Relaxed structures from a DFT study of these cases:
- Hf in place of one Si atom in the top plane of the Si-terminated tetragonal MoSi2(112) surface
- Hf in place of one Si atom 0.5 Å below the Si-terminated tetragonal MoSi2(112) surface
- Hf in place of one Si atom 2.5 Å below the Si-terminated tetragonal MoSi2(112) surface
- Hf in place of one Si atom 4.4 Å below the Si-terminated tetragonal MoSi2(112) surface

They can include metastable forms, forms that only their symmetry keeps from distorting, and reference structures, such as a clean host or a free molecule. Many lattices were held, and may come from another functional. Learned potentials proposed many of the starting structures, and made any amorphous part.

A slab (1 Hf, 20 Mo and 47 Si atoms), relaxed in rev-vdW-DF2 with the first 20 atoms held:
68
Lattice="9.0932 0 0 -4.5466 9.0856 0 0 0 24" pbc="T T F"
Si 2.273 3.452 5.5
Si 6.82 3.452 5.5
Si -2.273 7.995 5.5
Si 2.273 7.995 5.5
Si 0 2.289 6.172
Si 4.546 2.289 6.172
Si 0 6.832 6.172
Si 4.546 6.832 6.172
Mo 2.273 1.168 6.82
Mo 6.82 1.168 6.82
Mo -2.273 5.711 6.82
Mo 2.273 5.711 6.82
Si 0 0.047 7.468
Si 4.546 0.047 7.468
Si 0 4.59 7.468
Si 4.546 4.59 7.468
Si 2.273 3.426 8.141
Si 6.82 3.426 8.141
Si -2.273 7.969 8.141
Si 2.273 7.969 8.141
Mo 0.001 2.293 8.794
Mo 4.547 2.293 8.794
Mo 0 6.836 8.792
Mo 4.547 6.836 8.792
Si 2.273 1.16 9.4
Si 6.82 1.163 9.405
Si -2.273 5.705 9.404
Si 2.273 5.705 9.399
Si 0 0.008 10.099
Si 4.548 0.008 10.099
Si -0.001 4.548 10.1
Si 4.547 4.548 10.099
Mo 6.819 3.426 10.745
Mo -2.274 7.962 10.746
Mo 2.273 7.964 10.744
Mo 2.272 3.422 10.751
Si 0 2.305 11.436
Si 4.547 2.305 11.436
Si 0.002 6.845 11.428
Si 4.548 6.846 11.429
Si 2.274 1.144 12.059
Si 6.821 1.145 12.081
Si -2.274 5.673 12.079
Si 2.273 5.681 12.055
Mo 4.555 0.018 12.712
Mo 9.08 0.02 12.713
Mo -0.004 4.556 12.732
Mo 4.551 4.555 12.729
Si 2.271 3.406 13.32
Si 6.818 3.386 13.31
Si -2.263 7.931 13.3
Si 2.281 7.959 13.309
Si -0.016 6.825 14.156
Si 4.528 6.826 14.156
Si 0.01 2.316 14.26
Si 4.527 2.314 14.252
Mo 2.269 1.049 14.581
Mo 6.816 1.122 14.648
Mo -2.274 5.624 14.65
Mo 2.274 5.668 14.596
Si 4.48 0.017 15.312
Si 9.041 0.021 15.312
Si -0.004 4.608 15.382
Si 4.527 4.602 15.376
Si 6.791 3.332 15.795
Si -2.53 7.855 15.771
Si 2.013 7.864 15.782
Hf 2.249 3.251 16.038

A slab (1 Hf, 20 Mo and 47 Si atoms), relaxed in rev-vdW-DF2 with the first 20 atoms held:
68
Lattice="9.0932 0 0 -4.5466 9.0856 0 0 0 24" pbc="T T F"
Si 2.273 3.452 5.5
Si 6.82 3.452 5.5
Si -2.273 7.995 5.5
Si 2.273 7.995 5.5
Si 0 2.289 6.172
Si 4.546 2.289 6.172
Si 0 6.832 6.172
Si 4.546 6.832 6.172
Mo 2.273 1.168 6.82
Mo 6.82 1.168 6.82
Mo -2.273 5.711 6.82
Mo 2.273 5.711 6.82
Si 0 0.047 7.468
Si 4.546 0.047 7.468
Si 0 4.59 7.468
Si 4.546 4.59 7.468
Si 2.273 3.426 8.141
Si 6.82 3.426 8.141
Si -2.273 7.969 8.141
Si 2.273 7.969 8.141
Mo 0 2.294 8.787
Mo 4.548 2.292 8.801
Mo 0 6.838 8.799
Mo 4.547 6.836 8.796
Si 2.275 1.162 9.401
Si 6.818 1.162 9.401
Si -2.272 5.708 9.408
Si 2.273 5.707 9.408
Si 0 0 10.089
Si 4.547 0.004 10.102
Si 4.547 4.541 10.093
Si 0.001 4.557 10.098
Mo 2.275 3.426 10.76
Mo 6.818 3.425 10.761
Mo -2.28 7.97 10.758
Mo 2.281 7.97 10.757
Si 0.001 2.302 11.361
Si 4.547 2.306 11.424
Si 4.549 6.82 11.416
Si 0.001 6.851 11.442
Si 2.29 1.15 12.082
Si 6.805 1.149 12.08
Si -2.268 5.69 12.077
Si 2.269 5.689 12.078
Mo 0.001 0 12.693
Mo 4.547 0.014 12.723
Mo 4.547 4.541 12.737
Mo 0 4.554 12.69
Si -2.245 7.953 13.337
Si 2.251 7.953 13.336
Si 2.257 3.44 13.383
Si 6.833 3.439 13.383
Si 0 2.108 13.884
Si 4.546 2.282 14.13
Si 4.541 6.85 14.172
Si -0.003 6.796 14.334
Mo -2.311 5.681 14.646
Mo 2.31 5.684 14.644
Mo 2.271 1.155 14.67
Mo 6.825 1.156 14.666
Si 4.525 0.022 15.314
Si 9.061 0.004 15.304
Si 4.544 4.62 15.326
Hf -0.009 4.148 15.43
Si -2.434 7.896 15.858
Si 2.195 7.902 15.865
Si 2.563 3.376 15.959
Si 6.519 3.371 15.962

A slab (1 Hf, 20 Mo and 47 Si atoms), relaxed in rev-vdW-DF2 with the first 20 atoms held:
68
Lattice="9.0932 0 0 -4.5466 9.0856 0 0 0 24" pbc="T T F"
Si 2.273 3.452 5.5
Si 6.82 3.452 5.5
Si -2.273 7.995 5.5
Si 2.273 7.995 5.5
Si 0 2.289 6.172
Si 4.546 2.289 6.172
Si 0 6.832 6.172
Si 4.546 6.832 6.172
Mo 2.273 1.168 6.82
Mo 6.82 1.168 6.82
Mo -2.273 5.711 6.82
Mo 2.273 5.711 6.82
Si 0 0.047 7.468
Si 4.546 0.047 7.468
Si 0 4.59 7.468
Si 4.546 4.59 7.468
Si 2.273 3.426 8.141
Si 6.82 3.426 8.141
Si -2.273 7.969 8.141
Si 2.273 7.969 8.141
Mo 0 2.297 8.79
Mo 4.547 2.295 8.799
Mo 0 6.834 8.79
Mo 4.547 6.834 8.791
Si 2.273 1.162 9.405
Si 6.819 1.162 9.405
Si -2.275 5.701 9.4
Si 2.275 5.701 9.4
Si 0 0.002 10.095
Si 4.547 0.016 10.093
Si 0.001 4.548 10.124
Si 4.547 4.546 10.097
Mo -2.275 7.969 10.741
Mo 2.275 7.969 10.741
Mo 2.262 3.423 10.758
Mo 6.832 3.423 10.759
Si 0 2.297 11.398
Si 0 6.845 11.377
Si 4.546 6.832 11.421
Si 4.546 2.319 11.458
Si 2.296 1.14 12.094
Si 6.799 1.14 12.094
Si -2.257 5.686 12.06
Si 2.257 5.686 12.059
Mo 0.001 0.005 12.706
Mo 4.546 4.573 12.697
Mo 0 9.083 12.699
Mo -0.001 4.531 12.775
Si 2.395 3.41 13.341
Si 6.694 3.409 13.338
Si -2.308 7.955 13.332
Si 2.311 7.956 13.332
Si 0.002 6.818 13.9
Si 0.004 2.155 13.984
Si 4.547 6.843 14.242
Si 4.548 2.356 14.462
Mo -2.287 5.704 14.616
Mo 2.288 5.701 14.615
Mo 2.255 1.118 14.667
Mo 6.84 1.118 14.662
Si 4.551 0.002 15.29
Si 4.546 9.048 15.322
Si 4.549 4.612 15.361
Si -1.407 3.462 15.58
Si 1.426 3.457 15.596
Si -2.161 7.912 15.871
Si 2.17 7.914 15.874
Hf 0.009 5.778 16.234

A slab (1 Hf, 20 Mo and 47 Si atoms), relaxed in rev-vdW-DF2 with the first 20 atoms held:
68
Lattice="9.0932 0 0 -4.5466 9.0856 0 0 0 24" pbc="T T F"
Si 2.273 3.452 5.5
Si 6.82 3.452 5.5
Si -2.273 7.995 5.5
Si 2.273 7.995 5.5
Si 0 2.289 6.172
Si 4.546 2.289 6.172
Si 0 6.832 6.172
Si 4.546 6.832 6.172
Mo 2.273 1.168 6.82
Mo 6.82 1.168 6.82
Mo -2.273 5.711 6.82
Mo 2.273 5.711 6.82
Si 0 0.047 7.468
Si 4.546 0.047 7.468
Si 0 4.59 7.468
Si 4.546 4.59 7.468
Si 2.273 3.426 8.141
Si 6.82 3.426 8.141
Si -2.273 7.969 8.141
Si 2.273 7.969 8.141
Mo -0.002 2.299 8.788
Mo 4.55 2.299 8.785
Mo 0.005 6.831 8.799
Mo 4.542 6.831 8.8
Si 2.274 1.167 9.399
Si 6.82 1.154 9.396
Si -2.273 5.695 9.395
Si 2.273 5.704 9.413
Si -0.004 0.013 10.094
Si 4.553 0.016 10.089
Si 0.007 4.552 10.107
Si 4.539 4.551 10.105
Mo -2.271 7.973 10.671
Mo 2.269 3.413 10.755
Mo 6.822 3.417 10.751
Mo 2.271 7.953 10.754
Si 0.003 2.303 11.438
Si 4.544 2.309 11.436
Si -0.019 6.857 11.466
Si 4.573 6.853 11.467
Si -2.281 5.551 12.044
Si 2.274 1.134 12.076
Si 6.823 1.136 12.078
Si 2.275 5.675 12.094
Mo 9.051 0.043 12.69
Mo 4.596 0.065 12.677
Mo 0.008 4.544 12.747
Mo 4.534 4.535 12.736
Si 2.268 3.382 13.339
Si 2.287 7.926 13.328
Si 6.815 3.369 13.358
Hf -2.239 7.823 13.397
Si -0.019 2.258 14.183
Si 4.541 2.259 14.203
Si 0.013 6.717 14.378
Si 4.505 6.785 14.353
Mo 2.262 1.14 14.68
Mo 6.817 1.069 14.651
Mo 2.276 5.638 14.653
Mo -2.291 5.511 14.778
Si 9.067 0.026 15.33
Si 4.488 4.472 15.35
Si -0.147 9.06 15.304
Si -0.001 4.45 15.377
Si 1.95 7.858 15.821
Si 2.199 3.303 15.872
Si 6.699 3.252 15.865
Si -2.735 7.796 16.119

A slab (1 Hf, 20 Mo and 47 Si atoms), relaxed in rev-vdW-DF2 with the first 20 atoms held:
68
Lattice="9.0932 0 0 -4.5466 9.0856 0 0 0 24" pbc="T T F"
Si 2.273 3.452 5.5
Si 6.82 3.452 5.5
Si -2.273 7.995 5.5
Si 2.273 7.995 5.5
Si 0 2.289 6.172
Si 4.546 2.289 6.172
Si 0 6.832 6.172
Si 4.546 6.832 6.172
Mo 2.273 1.168 6.82
Mo 6.82 1.168 6.82
Mo -2.273 5.711 6.82
Mo 2.273 5.711 6.82
Si 0 0.047 7.468
Si 4.546 0.047 7.468
Si 0 4.59 7.468
Si 4.546 4.59 7.468
Si 2.273 3.426 8.141
Si 6.82 3.426 8.141
Si -2.273 7.969 8.141
Si 2.273 7.969 8.141
Mo 0.001 2.296 8.777
Mo 4.547 2.282 8.794
Mo 0 6.823 8.794
Mo 4.546 6.842 8.788
Si 2.246 1.169 9.417
Si 6.848 1.17 9.417
Si -2.271 5.703 9.398
Si 2.271 5.703 9.398
Si 0.001 0.007 10.116
Si 4.548 0.002 10.078
Si -0.001 4.533 10.102
Si 4.546 4.545 10.088
Mo 2.315 3.453 10.737
Mo 6.776 3.454 10.736
Mo -2.265 7.95 10.742
Mo 2.264 7.95 10.743
Si 4.546 2.298 11.429
Si 4.548 6.802 11.399
Si 0.001 6.858 11.41
Hf -0.001 2.308 11.787
Si 2.357 1.073 12.081
Si 6.733 1.074 12.083
Si -2.291 5.694 12.084
Si 2.29 5.694 12.082
Mo 4.545 0.009 12.737
Mo 4.546 4.539 12.724
Mo 0 4.725 12.777
Mo 4.546 8.93 12.754
Si 2.231 3.407 13.321
Si 6.86 3.408 13.318
Si -2.274 7.912 13.323
Si 2.284 7.911 13.324
Si 4.542 2.299 14.194
Si 4.534 6.782 14.2
Si -0.017 6.859 14.224
Mo 2.262 1.107 14.643
Mo 6.825 1.108 14.646
Si -0.002 2.314 14.636
Mo -2.267 5.632 14.671
Mo 2.266 5.628 14.669
Si 4.507 0.04 15.349
Si 4.539 4.546 15.316
Si -0.005 4.591 15.384
Si 4.494 9.022 15.357
Si 2.341 3.312 15.835
Si 6.701 3.311 15.827
Si -2.435 7.863 15.801
Si 2.061 7.855 15.799
